Relaxed point defects in CuGeAsS (R3m)

Each is one defect in a periodic cell, named by the atoms that it adds and removes. Nearby atoms may have rearranged, and its site needn't be the most stable one. Unless it was free, the lattice is the bulk crystal's, which may come from another functional.

Ga in place of one Ge atom (As24Cu24GaGe23S24, charge -1), relaxed in r2SCAN:
96
Lattice="11.5286 6.656 0 11.5286 -6.656 0 -3.8428 4.4373 -12.5407" pbc="T T T"
S 3.837 0.009 -12.001
S 7.69 -0.004 -11.975
S 11.538 0 -11.989
S -1.918 3.324 -11.977
S 1.926 3.324 -11.992
S 5.756 3.32 -11.991
S 9.603 3.321 -11.978
S 13.452 3.334 -11.979
S 17.293 3.331 -11.977
S 7.682 6.644 -11.99
S 3.846 6.661 -11.977
S 11.522 6.651 -11.977
Ge 3.839 0.006 -9.781
Ge 7.688 -0.002 -9.754
Ge 11.532 0.004 -9.768
Ge -1.924 3.332 -9.754
Ge 1.923 3.331 -9.771
Ge 5.762 3.332 -9.77
Ge 9.603 3.331 -9.756
Ge 13.449 3.334 -9.756
Ge 17.296 3.337 -9.753
Ge 3.841 6.663 -9.757
Ge 7.682 6.656 -9.769
Ge 11.524 6.657 -9.758
As 5.76 -1.096 -8.679
As 9.623 -1.102 -8.674
As 0.006 2.224 -8.677
As 3.849 2.221 -8.684
As 7.688 2.219 -8.676
As 11.533 2.221 -8.677
As 15.38 2.227 -8.67
As 1.926 5.549 -8.68
As 5.768 5.55 -8.68
As 9.608 5.551 -8.675
As 13.457 5.554 -8.68
As 7.69 8.869 -8.676
Cu 5.766 -1.111 -6.292
Cu 9.608 -1.11 -6.287
Cu 13.449 -1.108 -6.286
Cu -0.005 2.221 -6.283
Cu 3.843 2.214 -6.29
Cu 7.684 2.207 -6.282
Cu 11.531 2.216 -6.284
Cu 15.38 2.225 -6.277
Cu 19.213 2.215 -6.287
Cu 5.765 5.543 -6.287
Cu 9.604 5.543 -6.283
Cu 13.452 5.548 -6.287
S 7.687 -2.221 -5.767
S 11.533 -2.217 -5.7
S 1.919 1.11 -5.705
S 5.759 1.107 -5.695
S 9.613 1.109 -5.698
S 13.456 1.111 -5.703
S 17.294 1.101 -5.697
S 3.842 4.434 -5.71
S 7.684 4.43 -5.705
S 11.53 4.437 -5.71
S 15.37 4.444 -5.698
S 9.607 7.758 -5.699
Ga 7.682 -2.216 -3.539
Ge 11.51 -2.236 -3.475
Ge 15.37 -2.218 -3.486
Ge 1.93 1.109 -3.482
Ge 5.791 1.109 -3.469
Ge 9.583 1.111 -3.471
Ge 13.441 1.108 -3.48
Ge 17.28 1.134 -3.47
Ge 21.147 1.137 -3.473
Ge 7.685 4.448 -3.483
Ge 11.528 4.442 -3.486
Ge 15.386 4.419 -3.474
As 9.594 -3.313 -2.427
As 13.457 -3.325 -2.413
As 3.859 -0.004 -2.418
As 7.694 -0.016 -2.425
As 11.523 -0.005 -2.416
As 15.371 -0.003 -2.413
As 19.221 0.015 -2.419
As 5.771 3.337 -2.414
As 9.613 3.338 -2.413
As 13.45 3.332 -2.415
As 17.313 3.34 -2.428
As 11.538 6.658 -2.413
Cu 9.616 -3.338 -0.041
Cu 13.452 -3.335 -0.022
Cu 3.846 -0.004 -0.027
Cu 7.684 0.01 -0.039
Cu 11.523 -0.014 -0.028
Cu 15.366 -0.004 -0.021
Cu 19.216 0.006 -0.027
Cu 5.772 3.335 -0.024
Cu 9.608 3.331 -0.022
Cu 13.445 3.323 -0.023
Cu 17.277 3.324 -0.043
Cu 11.532 6.653 -0.021

One interstitial H atom (As12Cu12Ge12HS12, charge +1), relaxed in r2SCAN:
49
Lattice="-7.6857 2.2187 -6.2704 -1.9214 -7.7653 -6.2704 -9.6071 1.1093 6.2704" pbc="T T T"
Ge -9.586 -3.307 -9.757
As -11.533 -4.413 -8.727
As -7.667 -4.432 -8.697
Cu -12.108 -4.065 -6.449
Cu -19.167 -4.418 -6.252
Cu -15.327 -4.425 -6.268
Cu -7.57 -4.383 -6.307
Cu -13.411 -1.107 -6.283
Cu -9.512 -1.062 -6.294
H -10.535 -4.929 -5.896
S -13.462 -5.606 -5.676
S -5.713 -5.548 -5.739
S -15.334 -2.21 -5.709
S -7.64 -2.199 -5.707
S -11.456 -2.119 -5.685
S -9.565 1.135 -5.705
S -9.356 -5.647 -5.628
Ge -5.764 -5.528 -3.524
Ge -15.359 -2.212 -3.486
Ge -11.53 -2.215 -3.453
Ge -7.663 -2.216 -3.484
Ge -3.828 -2.218 -3.491
Ge -13.444 1.09 -3.486
Ge -9.598 1.104 -3.485
Ge -5.739 1.109 -3.494
Ge -13.446 -5.54 -3.445
Ge -9.587 -5.547 -3.341
As -7.636 -6.674 -2.398
As -13.442 -3.318 -2.392
As -9.584 -3.292 -2.38
As -5.742 -3.325 -2.412
As -1.901 -3.313 -2.409
As -15.353 0 -2.395
As -11.51 0.01 -2.398
As -7.661 0.008 -2.425
As -3.827 -0.007 -2.396
Cu -13.4 -3.317 0.004
Cu -9.565 -3.314 0.016
Cu -7.648 -0.056 -0.039
Cu -15.323 0.015 0.003
Cu -11.493 -0.038 -0.014
Cu -3.798 0.001 -0.003
S -11.49 -4.424 0.564
S -13.422 -1.11 0.56
S -9.572 -1.1 0.563
S -5.721 -1.104 0.559
S -15.335 2.228 0.556
Ge -9.588 -1.118 2.787
As -9.606 1.094 3.894

One interstitial H atom (As12Cu12Ge12HS12, charge -1), loosely relaxed in r2SCAN:
49
Lattice="-7.6857 2.2187 -6.2704 -1.9214 -7.7653 -6.2704 -9.6071 1.1093 6.2704" pbc="T T T"
Cu -9.577 -5.526 -12.404
Ge -9.629 -3.35 -9.772
As -11.545 -4.439 -8.681
As -7.66 -4.415 -8.699
Cu -15.333 -4.416 -6.318
Cu -11.47 -4.431 -6.292
Cu -7.611 -4.402 -6.307
Cu -9.591 -1.097 -6.274
S -9.526 -5.506 -5.793
S -13.419 -5.522 -5.723
S -5.726 -5.539 -5.729
S -15.346 -2.206 -5.733
S -11.509 -2.207 -5.711
S -7.662 -2.194 -5.732
S -9.606 1.112 -5.638
Ge -9.76 -5.633 -3.535
Ge -5.778 -5.569 -3.504
Ge -13.53 -5.547 -3.508
Ge -15.362 -2.213 -3.511
Ge -11.507 -2.233 -3.482
Ge -7.719 -2.216 -3.508
Ge -3.878 -2.231 -3.488
Ge -13.455 1.138 -3.483
Ge -5.802 1.115 -3.504
Ge -9.653 1.087 -3.425
As -7.697 -6.618 -2.445
As -9.583 -3.353 -2.444
As -1.963 -3.377 -2.42
As -13.442 -3.336 -2.433
As -5.79 -3.335 -2.434
As -15.375 0.015 -2.434
As -11.568 -0.019 -2.391
As -7.696 -0.009 -2.416
As -3.917 0 -2.421
H -1.686 -0.979 -1.832
Cu -13.418 -3.314 -0.032
Cu -9.566 -3.308 -0.047
Cu -5.734 -3.316 -0.031
Cu -15.344 0.015 -0.034
Cu -11.501 0.018 0.009
Cu -7.646 0.038 -0.03
Cu -3.824 0.008 -0.007
S -11.496 -4.411 0.538
S -9.571 -1.094 0.543
S -15.337 2.234 0.537
S -13.432 -1.099 0.556
S -5.743 -1.104 0.558
Ge -9.648 -1.176 2.757
As -9.987 0.889 4.021
